Relaxed surfaces of SmInIr (P-62m)

Miller indices refer to the conventional cell with roughly a = 7.5 Å, c = 4.0 Å. A slab's termination, or an adsorbate's site, needn't be the most stable one. Unless it was free, the lattice is the bulk crystal's, which may come from another functional.

A (11-21) slab with O added as an adsorbate (In9Ir9OSm9), relaxed in RPBE with the first 15 atoms held:
28
Lattice="8.6588 0 0 -1.4498 8.5365 0 0 0 22.4284" pbc="T T F"
Ir 3.465 0.515 6.792
Ir -0.072 3.502 6.792
Sm 6.268 1.438 6.877
Sm 0.368 6.421 6.877
In 6.123 4.761 7.08
In 3.668 6.834 7.08
Sm 2.921 3.459 7.421
In 0.84 0.995 7.691
Ir 6.253 7.405 7.891
Ir 5.289 2.846 9.267
Ir 1.92 5.691 9.267
Sm 3.705 0.21 9.525
Sm -0.413 3.688 9.525
In 6.95 0.576 9.974
In -0.595 6.948 9.974
Sm 4.929 5.823 10.103
In 2.802 3.26 10.605
Ir 0.952 1.109 10.783
Ir 7.208 5.213 12.044
Ir 3.849 7.923 11.997
Sm 1.589 5.938 12.176
Sm 5.738 2.535 12.413
In 2.875 0.788 12.826
In 0.27 3.071 12.928
Sm 6.62 8.27 12.942
Ir 2.994 3.575 13.273
In 4.759 5.601 13.435
O 7.37 1.668 13.707

A (11-21) slab with O added as an adsorbate (In9Ir9OSm9), relaxed in RPBE with the first 14 atoms held:
28
Lattice="8.6588 0 0 -1.4498 8.5365 0 0 0 22.4284" pbc="T T F"
In 4.763 5.64 6.411
Ir 3.036 3.595 6.638
In 2.859 0.796 7.038
In 0.306 2.952 7.038
Sm 6.788 8.038 7.159
Sm 5.606 2.592 7.72
Sm 1.617 5.961 7.72
Ir 7.246 5.23 7.831
Ir 3.943 8.02 7.831
Ir 0.96 1.137 9.267
In 2.774 3.285 9.287
Sm 4.876 5.774 9.783
In 6.95 0.576 9.954
In -0.595 6.948 9.954
Sm 3.667 0.194 10.363
Sm -0.407 3.681 10.387
Ir 5.276 2.814 10.532
Ir 1.932 5.677 10.639
Ir 6.225 7.347 12.013
In 0.739 0.96 12.275
Sm 2.998 3.372 12.635
In 6.197 4.79 12.849
In 3.665 6.888 12.785
Sm 0.392 6.397 13.031
Ir 3.319 0.352 13.101
Ir -0.058 3.475 13.116
Sm 6.074 1.618 13.203
O 4.832 3.335 13.887
